Relaxed structures from a DFT study of the etch step *Zr + *OH + HBr(g) → *Zr-Br + H2O(g) (HBr turning OH into H2O) on hydroxylated monoclinic ZrO2(001), with 7.5 bridging OH per nm²

They can include metastable forms, forms that only their symmetry keeps from distorting, and reference structures, such as a clean host or a free molecule. Many lattices were held, and may come from another functional. Learned potentials proposed many of the starting structures, and made any amorphous part.

A slab (1 Br, 17 H, 72 O and 32 Zr atoms), relaxed in r2SCAN+rVV10 with the first 36 atoms held:
122
Lattice="10.2553 0 0 0 10.4642 0 0 0 27.5" pbc="T T F"
H 3.344 1.965 6.001
H 8.471 1.965 6.001
H 3.344 7.197 6
H 8.47 7.197 6.002
O 3.894 1.322 6.456
O 9.021 1.323 6.457
O 3.893 6.554 6.456
O 9.021 6.554 6.457
H 0.603 0.282 6.557
H 5.73 0.278 6.562
H 0.602 5.511 6.561
H 5.73 5.51 6.561
O 4.349 3.903 6.783
O 9.478 3.904 6.783
O 4.349 9.136 6.783
O 9.477 9.136 6.783
O 1.222 0.825 7.076
O 6.349 0.824 7.077
O 1.222 6.057 7.077
O 6.349 6.056 7.077
Zr 3.026 5.014 7.702
Zr 8.153 5.014 7.702
Zr 3.026 10.246 7.702
Zr 8.154 10.246 7.702
Zr 5.121 2.435 7.93
Zr 10.249 2.435 7.93
Zr 5.122 7.667 7.93
Zr 10.249 7.667 7.93
O 1.74 3.493 8.247
O 6.868 3.492 8.246
O 1.74 8.725 8.247
O 6.868 8.724 8.246
O 3.649 1.244 9.036
O 8.777 1.244 9.037
O 3.649 6.476 9.036
O 8.777 6.476 9.037
O 4.072 3.925 9.337
O 9.197 3.925 9.339
O 4.071 9.157 9.34
O 9.199 9.158 9.337
O 0.859 1.645 9.847
O 5.99 1.638 9.843
O 0.86 6.876 9.847
O 5.991 6.87 9.841
Zr 2.502 2.799 10.24
Zr 7.628 2.798 10.241
Zr 2.5 8.033 10.241
Zr 7.629 8.032 10.238
Zr 4.762 0.224 10.679
Zr 9.893 0.223 10.677
Zr 4.765 5.456 10.675
Zr 9.891 5.453 10.676
O 1.32 4.284 10.992
O 6.443 4.279 11
O 1.326 9.527 10.988
O 6.441 9.512 10.998
O 3.19 1.338 11.632
O 8.321 1.338 11.63
O 3.194 6.569 11.627
O 8.319 6.57 11.629
O 3.667 3.877 11.92
O 8.79 3.88 11.924
O 3.666 9.113 11.932
O 8.793 9.11 11.915
O 0.402 0.919 12.578
O 5.536 0.934 12.566
O 0.401 6.148 12.567
O 5.538 6.166 12.563
Zr 2.102 4.997 12.873
Zr 7.226 4.994 12.881
Zr 2.099 10.225 12.882
Zr 7.228 10.228 12.875
Zr 4.351 2.425 13.316
Zr 9.478 2.429 13.317
Zr 4.36 7.658 13.317
Zr 9.478 7.655 13.304
O 0.886 3.556 13.689
O 6.002 3.565 13.703
O 0.909 8.751 13.653
O 6.009 8.801 13.701
O 2.776 1.294 14.229
O 7.896 1.301 14.225
O 2.779 6.53 14.218
O 7.905 6.532 14.227
O 3.218 3.982 14.5
O 8.345 3.989 14.511
O 3.226 9.211 14.536
O 8.354 9.218 14.493
O 5.076 1.764 15.342
O 10.194 1.8 15.334
O 5.096 6.993 15.322
O 10.21 7.007 15.324
Zr 1.719 2.795 15.611
Zr 6.853 2.79 15.628
Zr 1.716 8.005 15.602
Zr 6.867 8.014 15.619
Zr 3.81 0.228 15.872
Zr 8.935 0.231 15.851
Zr 3.829 5.449 15.854
Zr 8.942 5.458 15.872
O 0.564 9.736 16.305
O 0.524 4.443 16.427
O 5.647 4.429 16.448
O 5.626 9.638 16.456
H 1.167 10.389 16.725
O 2.441 1.299 16.788
O 7.599 1.329 16.793
O 7.589 6.544 16.789
O 2.515 6.565 16.775
H 6.269 5.007 16.933
H 1.133 4.997 16.952
H 6.246 10.197 16.963
O 2.962 3.886 17.072
O 8.099 3.899 17.09
O 8.123 9.129 17.062
O 2.937 9.118 17.162
H 3.575 8.455 17.455
H 3.483 3.26 17.582
H 8.632 3.252 17.56
H 8.665 8.556 17.618
H 1.679 8.703 18.442
Br 0.609 8.12 19.251

A slab (1 Br, 17 H, 72 O and 32 Zr atoms), relaxed in r2SCAN+rVV10 with the first 36 atoms held:
122
Lattice="10.2553 0 0 0 10.4642 0 0 0 27.5" pbc="T T F"
H 3.344 1.965 6.001
H 8.471 1.965 6.001
H 3.344 7.197 6
H 8.47 7.197 6.002
O 3.894 1.322 6.456
O 9.021 1.323 6.457
O 3.893 6.554 6.456
O 9.021 6.554 6.457
H 0.603 0.282 6.557
H 5.73 0.278 6.562
H 0.602 5.511 6.561
H 5.73 5.51 6.561
O 4.349 3.903 6.783
O 9.478 3.904 6.783
O 4.349 9.136 6.783
O 9.477 9.136 6.783
O 1.222 0.825 7.076
O 6.349 0.824 7.077
O 1.222 6.057 7.077
O 6.349 6.056 7.077
Zr 3.026 5.014 7.702
Zr 8.153 5.014 7.702
Zr 3.026 10.246 7.702
Zr 8.154 10.246 7.702
Zr 5.121 2.435 7.93
Zr 10.249 2.435 7.93
Zr 5.122 7.667 7.93
Zr 10.249 7.667 7.93
O 1.74 3.493 8.247
O 6.868 3.492 8.246
O 1.74 8.725 8.247
O 6.868 8.724 8.246
O 3.649 1.244 9.036
O 8.777 1.244 9.037
O 3.649 6.476 9.036
O 8.777 6.476 9.037
O 4.074 3.924 9.34
O 9.194 3.916 9.342
O 9.202 9.157 9.33
O 4.063 9.156 9.356
O 0.87 1.631 9.832
O 5.987 1.637 9.845
O 0.871 6.863 9.825
O 5.996 6.868 9.831
Zr 2.505 2.795 10.237
Zr 7.621 2.8 10.248
Zr 2.494 8.03 10.248
Zr 7.624 8.041 10.23
Zr 4.752 0.229 10.688
Zr 9.896 0.227 10.672
Zr 9.896 5.448 10.661
Zr 4.775 5.46 10.678
O 1.315 4.265 10.994
O 6.448 4.278 11.012
O 1.315 9.51 11.007
O 6.429 9.512 10.997
O 3.192 1.348 11.635
O 8.326 1.343 11.635
O 3.2 6.576 11.64
O 8.323 6.569 11.619
O 3.672 3.89 11.927
O 8.782 9.117 11.889
O 8.796 3.889 11.95
O 3.646 9.132 11.985
O 0.434 6.173 12.501
O 5.55 6.178 12.548
O 0.417 0.939 12.556
O 5.55 0.955 12.559
Zr 2.093 4.983 12.875
Zr 7.24 4.998 12.912
Zr 2.08 10.22 12.911
Zr 7.228 10.231 12.869
Zr 9.459 7.625 13.247
Zr 4.372 2.442 13.306
Zr 9.476 2.424 13.332
Zr 4.338 7.632 13.333
O 0.896 3.544 13.701
O 6.034 3.559 13.711
O 0.872 8.78 13.683
O 5.97 8.829 13.688
O 2.828 1.27 14.226
O 7.904 1.299 14.238
O 7.912 6.547 14.216
O 2.728 6.498 14.25
O 3.234 3.972 14.513
O 8.359 9.213 14.457
O 8.375 3.997 14.578
O 3.18 9.164 14.686
O 10.239 6.867 15.132
O 5.123 6.929 15.21
O 0.011 1.693 15.287
O 5.1 1.77 15.344
Zr 1.748 2.77 15.592
Zr 6.888 2.801 15.649
Zr 1.575 7.942 15.608
Zr 6.86 8.004 15.557
Zr 3.881 0.241 15.863
Zr 8.952 0.197 15.853
Zr 3.839 5.475 15.866
Zr 8.937 5.491 16.016
O 0.506 4.297 16.398
O 5.622 4.434 16.422
O 5.672 9.633 16.397
O 0.624 9.703 16.415
H 1.236 10.454 16.615
O 7.39 6.477 16.728
O 2.474 1.257 16.796
O 7.659 1.321 16.801
H 6.253 5.093 16.804
O 2.812 6.89 16.814
O 8.16 9.05 17.004
H 6.264 10.099 17.014
O 2.926 3.941 17.091
O 8.054 3.894 17.157
H 0.942 4.678 17.178
H 8.583 3.244 17.629
H 3.286 8.283 17.551
H 8.669 8.44 17.573
O 3.252 9.286 17.606
H 3.451 3.38 17.669
Br 10.185 6.797 18.249
H 2.543 9.531 18.212

A slab (1 Br, 17 H, 72 O and 32 Zr atoms), relaxed in r2SCAN+rVV10 with the first 36 atoms held:
122
Lattice="10.2553 0 0 0 10.4642 0 0 0 27.5" pbc="T T F"
H 3.344 1.965 6.001
H 8.471 1.965 6.001
H 3.344 7.197 6
H 8.47 7.197 6.002
O 3.894 1.322 6.456
O 9.021 1.323 6.457
O 3.893 6.554 6.456
O 9.021 6.554 6.457
H 0.603 0.282 6.557
H 5.73 0.278 6.562
H 0.602 5.511 6.561
H 5.73 5.51 6.561
O 4.349 3.903 6.783
O 9.478 3.904 6.783
O 4.349 9.136 6.783
O 9.477 9.136 6.783
O 1.222 0.825 7.076
O 6.349 0.824 7.077
O 1.222 6.057 7.077
O 6.349 6.056 7.077
Zr 3.026 5.014 7.702
Zr 8.153 5.014 7.702
Zr 3.026 10.246 7.702
Zr 8.154 10.246 7.702
Zr 5.121 2.435 7.93
Zr 10.249 2.435 7.93
Zr 5.122 7.667 7.93
Zr 10.249 7.667 7.93
O 1.74 3.493 8.247
O 6.868 3.492 8.246
O 1.74 8.725 8.247
O 6.868 8.724 8.246
O 3.649 1.244 9.036
O 8.777 1.244 9.037
O 3.649 6.476 9.036
O 8.777 6.476 9.037
O 4.072 3.925 9.337
O 9.197 3.925 9.339
O 4.071 9.157 9.341
O 9.199 9.159 9.337
O 0.859 1.646 9.848
O 5.99 1.638 9.843
O 0.859 6.877 9.848
O 5.991 6.87 9.84
Zr 2.502 2.8 10.24
Zr 7.627 2.798 10.241
Zr 2.5 8.033 10.242
Zr 7.629 8.032 10.238
Zr 4.762 0.224 10.678
Zr 9.893 0.224 10.677
Zr 4.765 5.456 10.675
Zr 9.89 5.453 10.676
O 1.32 4.286 10.991
O 6.443 4.28 11
O 1.328 9.53 10.986
O 6.441 9.512 10.998
O 3.19 1.338 11.632
O 8.321 1.339 11.629
O 3.193 6.57 11.627
O 8.318 6.571 11.629
O 3.667 3.878 11.92
O 8.79 3.88 11.924
O 3.666 9.114 11.933
O 8.794 9.111 11.915
O 0.401 0.919 12.579
O 5.537 0.935 12.566
O 0.4 6.147 12.567
O 5.538 6.167 12.562
Zr 2.102 4.998 12.872
Zr 7.225 4.995 12.881
Zr 2.099 10.225 12.882
Zr 7.228 10.228 12.875
Zr 4.35 2.426 13.315
Zr 9.478 2.429 13.317
Zr 4.36 7.658 13.318
Zr 9.478 7.655 13.302
O 0.912 8.748 13.648
O 0.886 3.556 13.687
O 6.001 3.566 13.702
O 6.009 8.802 13.701
O 2.776 1.295 14.229
O 7.896 1.301 14.225
O 2.779 6.53 14.218
O 7.904 6.532 14.226
O 3.217 3.983 14.5
O 8.345 3.989 14.511
O 3.226 9.212 14.539
O 8.355 9.219 14.492
O 5.076 1.764 15.341
O 10.193 1.803 15.334
O 5.097 6.993 15.321
O 10.209 7.009 15.322
Zr 1.718 2.797 15.61
Zr 6.853 2.792 15.628
Zr 1.714 8.007 15.6
Zr 6.869 8.014 15.619
Zr 3.812 0.231 15.872
Zr 8.935 0.234 15.851
Zr 3.827 5.451 15.854
Zr 8.942 5.459 15.871
O 0.568 9.741 16.292
O 0.524 4.445 16.425
O 5.646 4.429 16.448
O 5.626 9.637 16.456
H 1.167 10.395 16.716
O 2.442 1.301 16.787
O 7.6 1.333 16.793
O 7.592 6.546 16.789
O 2.517 6.571 16.775
H 6.266 5.002 16.939
H 1.132 4.992 16.958
H 6.245 10.189 16.971
O 2.959 3.89 17.072
O 8.097 3.902 17.09
O 8.124 9.132 17.061
O 2.938 9.122 17.169
H 3.575 8.456 17.457
H 3.477 3.266 17.587
H 8.627 3.254 17.563
H 8.664 8.565 17.625
H 1.745 8.765 18.411
Br 0.675 8.223 19.267

A slab (1 Br, 15 H, 71 O and 32 Zr atoms), relaxed in r2SCAN+rVV10 with the first 36 atoms held:
119
Lattice="10.2553 0 0 0 10.4642 0 0 0 27.5" pbc="T T F"
H 3.344 1.965 6.001
H 8.471 1.965 6.001
H 3.344 7.197 6
H 8.47 7.197 6.002
O 3.894 1.322 6.456
O 9.021 1.323 6.457
O 3.894 6.554 6.456
O 9.021 6.554 6.456
H 0.603 0.282 6.557
H 5.73 0.278 6.562
H 0.602 5.511 6.561
H 5.73 5.51 6.561
O 4.349 3.903 6.783
O 9.478 3.904 6.783
O 4.349 9.136 6.783
O 9.477 9.136 6.783
O 1.222 0.825 7.076
O 6.349 0.824 7.078
O 1.222 6.057 7.077
O 6.349 6.056 7.077
Zr 3.026 5.014 7.702
Zr 8.153 5.014 7.702
Zr 3.026 10.246 7.702
Zr 8.154 10.246 7.702
Zr 5.121 2.435 7.93
Zr 10.249 2.435 7.93
Zr 5.122 7.667 7.93
Zr 10.249 7.667 7.93
O 1.74 3.493 8.247
O 6.868 3.492 8.246
O 1.74 8.725 8.247
O 6.868 8.724 8.246
O 3.649 1.244 9.036
O 8.777 1.244 9.037
O 3.649 6.476 9.036
O 8.777 6.476 9.036
O 9.2 3.926 9.336
O 4.072 9.157 9.336
O 9.198 9.156 9.337
O 4.067 3.926 9.352
O 0.86 1.645 9.846
O 5.989 1.643 9.842
O 0.86 6.875 9.846
O 5.985 6.875 9.851
Zr 2.495 2.802 10.248
Zr 7.626 2.804 10.237
Zr 2.501 8.032 10.238
Zr 7.63 8.029 10.24
Zr 4.761 0.226 10.671
Zr 9.888 0.221 10.673
Zr 4.758 5.459 10.685
Zr 9.896 5.453 10.678
O 1.326 4.291 11.002
O 6.444 4.291 10.992
O 1.318 9.52 10.988
O 6.445 9.517 10.989
O 3.191 1.343 11.627
O 8.317 1.341 11.625
O 3.19 6.576 11.63
O 8.323 6.569 11.633
O 8.792 3.88 11.913
O 3.664 9.117 11.916
O 8.79 9.108 11.92
O 3.659 3.89 11.972
O 0.399 0.921 12.563
O 5.527 0.923 12.561
O 0.406 6.147 12.574
O 5.531 6.159 12.581
Zr 2.095 4.991 12.91
Zr 7.223 4.99 12.88
Zr 2.094 10.229 12.871
Zr 7.223 10.222 12.872
Zr 4.353 2.411 13.327
Zr 9.468 2.422 13.295
Zr 9.474 7.647 13.315
Zr 4.351 7.671 13.304
O 0.904 3.524 13.678
O 6.023 3.528 13.663
O 0.883 8.779 13.677
O 6.014 8.792 13.687
O 2.768 1.3 14.216
O 7.9 1.288 14.216
O 2.795 6.527 14.217
O 7.891 6.522 14.233
O 8.363 3.974 14.492
O 3.217 9.225 14.498
O 8.347 9.205 14.508
O 3.21 3.973 14.64
O 5.083 1.751 15.318
O 10.19 1.77 15.306
O 10.21 6.988 15.317
O 5.061 7.059 15.344
Zr 1.676 2.742 15.619
Zr 6.863 2.773 15.594
Zr 1.713 8.027 15.608
Zr 6.861 8.03 15.628
Zr 3.805 0.218 15.864
Zr 8.931 0.212 15.862
Zr 3.859 5.506 15.873
Zr 8.931 5.452 15.865
O 5.758 4.512 16.241
O 0.541 4.436 16.409
O 0.505 9.664 16.416
O 5.645 9.667 16.435
O 2.363 1.238 16.735
O 7.611 1.324 16.787
O 2.448 6.554 16.762
O 7.643 6.594 16.805
H 6.285 4.948 16.933
H 1.154 5.061 16.85
H 6.255 10.242 16.935
H 1.138 10.276 16.851
O 8.093 3.89 17.079
O 2.965 9.116 17.073
O 8.087 9.146 17.098
H 8.597 3.255 17.596
H 3.49 8.473 17.559
H 8.619 8.489 17.557
Br 3.237 3.833 17.935

A slab (1 Br, 15 H, 71 O and 32 Zr atoms), relaxed in r2SCAN+rVV10 with the first 36 atoms held:
119
Lattice="10.2553 0 0 0 10.4642 0 0 0 27.5" pbc="T T F"
H 3.344 1.965 6.001
H 8.471 1.965 6.001
H 3.344 7.197 6
H 8.47 7.197 6.002
O 3.894 1.322 6.456
O 9.021 1.323 6.457
O 3.893 6.554 6.456
O 9.021 6.554 6.457
H 0.603 0.282 6.557
H 5.73 0.278 6.562
H 0.602 5.511 6.561
H 5.73 5.51 6.561
O 4.349 3.903 6.783
O 9.478 3.904 6.783
O 4.349 9.136 6.783
O 9.477 9.136 6.783
O 1.222 0.825 7.076
O 6.349 0.824 7.077
O 1.222 6.057 7.077
O 6.349 6.056 7.077
Zr 3.026 5.014 7.702
Zr 8.153 5.014 7.702
Zr 3.026 10.246 7.702
Zr 8.154 10.246 7.702
Zr 5.121 2.435 7.93
Zr 10.249 2.435 7.93
Zr 5.122 7.667 7.93
Zr 10.249 7.667 7.93
O 1.74 3.493 8.247
O 6.868 3.492 8.246
O 1.74 8.725 8.247
O 6.868 8.724 8.246
O 3.649 1.244 9.036
O 8.777 1.244 9.037
O 3.649 6.476 9.036
O 8.777 6.476 9.037
O 9.201 3.927 9.336
O 4.073 9.157 9.335
O 9.199 9.156 9.336
O 4.067 3.926 9.351
O 0.86 1.646 9.845
O 5.99 1.644 9.841
O 0.86 6.876 9.846
O 5.985 6.876 9.85
Zr 2.497 2.801 10.247
Zr 7.628 2.804 10.237
Zr 2.503 8.031 10.238
Zr 7.631 8.029 10.24
Zr 4.764 0.225 10.671
Zr 9.891 0.22 10.672
Zr 4.761 5.458 10.685
Zr 9.898 5.453 10.677
O 1.329 4.291 11.001
O 6.448 4.292 10.99
O 1.323 9.521 10.986
O 6.448 9.518 10.988
O 3.195 1.342 11.626
O 8.32 1.339 11.625
O 3.193 6.575 11.629
O 8.326 6.568 11.633
O 8.796 3.878 11.911
O 3.668 9.116 11.914
O 8.794 9.108 11.919
O 3.663 3.888 11.97
O 0.403 0.919 12.562
O 5.531 0.921 12.562
O 0.409 6.145 12.575
O 5.533 6.156 12.581
Zr 2.099 4.991 12.909
Zr 7.229 4.99 12.879
Zr 2.101 10.23 12.87
Zr 7.228 10.223 12.871
Zr 4.36 2.412 13.326
Zr 9.474 2.422 13.294
Zr 9.479 7.649 13.314
Zr 4.355 7.67 13.303
O 0.91 3.521 13.675
O 6.031 3.526 13.66
O 0.889 8.779 13.675
O 6.018 8.79 13.686
O 2.775 1.3 14.215
O 7.906 1.288 14.215
O 2.798 6.527 14.217
O 7.896 6.523 14.231
O 8.37 3.976 14.489
O 3.222 9.226 14.496
O 8.352 9.206 14.506
O 3.215 3.974 14.636
O 5.089 1.752 15.319
O 10.196 1.769 15.305
O 10.213 6.991 15.318
O 5.063 7.059 15.344
Zr 1.684 2.737 15.618
Zr 6.869 2.773 15.594
Zr 1.719 8.027 15.608
Zr 6.865 8.027 15.627
Zr 3.814 0.215 15.863
Zr 8.939 0.21 15.862
Zr 3.861 5.505 15.872
Zr 8.939 5.452 15.862
O 5.761 4.513 16.238
O 0.547 4.435 16.402
O 0.511 9.664 16.414
O 5.652 9.666 16.434
O 2.366 1.228 16.732
O 7.617 1.321 16.786
H 1.156 5.061 16.848
O 2.45 6.552 16.763
O 7.643 6.587 16.803
H 1.144 10.28 16.845
H 6.291 4.964 16.918
H 6.262 10.241 16.937
O 8.102 3.888 17.073
O 2.974 9.112 17.072
O 8.093 9.141 17.094
H 8.602 3.253 17.594
H 3.494 8.467 17.559
H 8.621 8.485 17.56
Br 3.232 3.822 17.925

A slab (1 Br, 15 H, 71 O and 32 Zr atoms), relaxed in r2SCAN+rVV10 with the first 36 atoms held:
119
Lattice="10.2553 0 0 0 10.4642 0 0 0 27.5" pbc="T T F"
H 3.344 1.965 6.001
H 8.471 1.965 6.001
H 3.344 7.197 6
H 8.47 7.197 6.002
O 3.894 1.322 6.456
O 9.021 1.323 6.457
O 3.893 6.554 6.456
O 9.021 6.554 6.457
H 0.603 0.282 6.557
H 5.73 0.278 6.562
H 0.602 5.511 6.561
H 5.73 5.51 6.561
O 4.349 3.903 6.783
O 9.478 3.904 6.783
O 4.349 9.136 6.783
O 9.477 9.136 6.783
O 1.222 0.825 7.076
O 6.349 0.824 7.077
O 1.222 6.057 7.077
O 6.349 6.056 7.077
Zr 3.026 5.014 7.702
Zr 8.153 5.014 7.702
Zr 3.026 10.246 7.702
Zr 8.154 10.246 7.702
Zr 5.121 2.435 7.93
Zr 10.249 2.435 7.93
Zr 5.122 7.667 7.93
Zr 10.249 7.667 7.93
O 1.74 3.493 8.247
O 6.868 3.492 8.246
O 1.74 8.725 8.247
O 6.868 8.724 8.246
O 3.649 1.244 9.036
O 8.777 1.244 9.037
O 3.649 6.476 9.036
O 8.777 6.476 9.037
O 4.075 3.924 9.339
O 9.193 3.915 9.344
O 9.198 9.156 9.336
O 4.061 9.153 9.361
O 0.871 1.626 9.827
O 5.995 1.624 9.836
O 0.873 6.859 9.824
O 6.002 6.861 9.818
Zr 2.504 2.794 10.233
Zr 7.622 8.037 10.234
Zr 7.619 2.8 10.251
Zr 2.492 8.028 10.252
Zr 4.752 0.23 10.689
Zr 9.892 0.228 10.671
Zr 9.898 5.447 10.662
Zr 4.775 5.468 10.677
O 1.31 4.256 11.001
O 6.444 4.277 11.016
O 1.308 9.504 11.013
O 6.409 9.48 11.032
O 8.325 1.34 11.633
O 3.202 1.357 11.622
O 3.2 6.579 11.639
O 8.328 6.568 11.618
O 3.675 3.907 11.922
O 8.772 9.12 11.904
O 8.796 3.886 11.954
O 3.637 9.138 12.004
O 0.424 0.946 12.542
O 5.571 0.979 12.534
O 0.432 6.167 12.505
O 5.569 6.217 12.531
Zr 2.087 4.975 12.883
Zr 7.244 5.008 12.914
Zr 2.06 10.207 12.919
Zr 7.222 10.229 12.883
Zr 9.483 2.419 13.328
Zr 4.387 2.461 13.276
Zr 4.331 7.628 13.347
Zr 9.454 7.62 13.259
O 0.909 3.52 13.716
O 6.042 3.583 13.71
O 0.846 8.791 13.699
O 5.904 8.913 13.785
O 2.857 1.271 14.193
O 7.934 1.29 14.236
O 2.734 6.484 14.238
O 7.892 6.554 14.221
O 3.24 3.953 14.516
O 8.335 9.196 14.483
O 8.393 3.991 14.582
O 3.155 9.139 14.727
O 10.233 6.834 15.125
O 5.121 6.892 15.198
O 0.053 1.636 15.289
O 5.163 1.742 15.272
Zr 1.772 2.722 15.589
Zr 6.924 2.8 15.642
Zr 1.571 7.897 15.64
Zr 6.829 7.989 15.592
Zr 3.965 0.244 15.772
Zr 8.974 0.164 15.869
Zr 3.825 5.462 15.882
Zr 8.944 5.482 16.038
O 0.52 4.252 16.377
O 5.615 4.391 16.433
O 0.642 9.64 16.482
O 5.517 9.51 16.602
O 7.372 6.459 16.728
H 1.272 10.355 16.737
O 2.577 1.138 16.78
O 7.681 1.305 16.784
H 6.237 5.04 16.84
O 2.769 6.849 16.8
O 8.119 9.043 17.033
O 2.932 3.869 17.084
O 8.062 3.875 17.163
H 0.947 4.626 17.166
H 6.13 9.911 17.242
H 8.616 8.429 17.608
H 8.579 3.241 17.669
H 3.464 3.334 17.681
Br 10.129 6.697 18.257
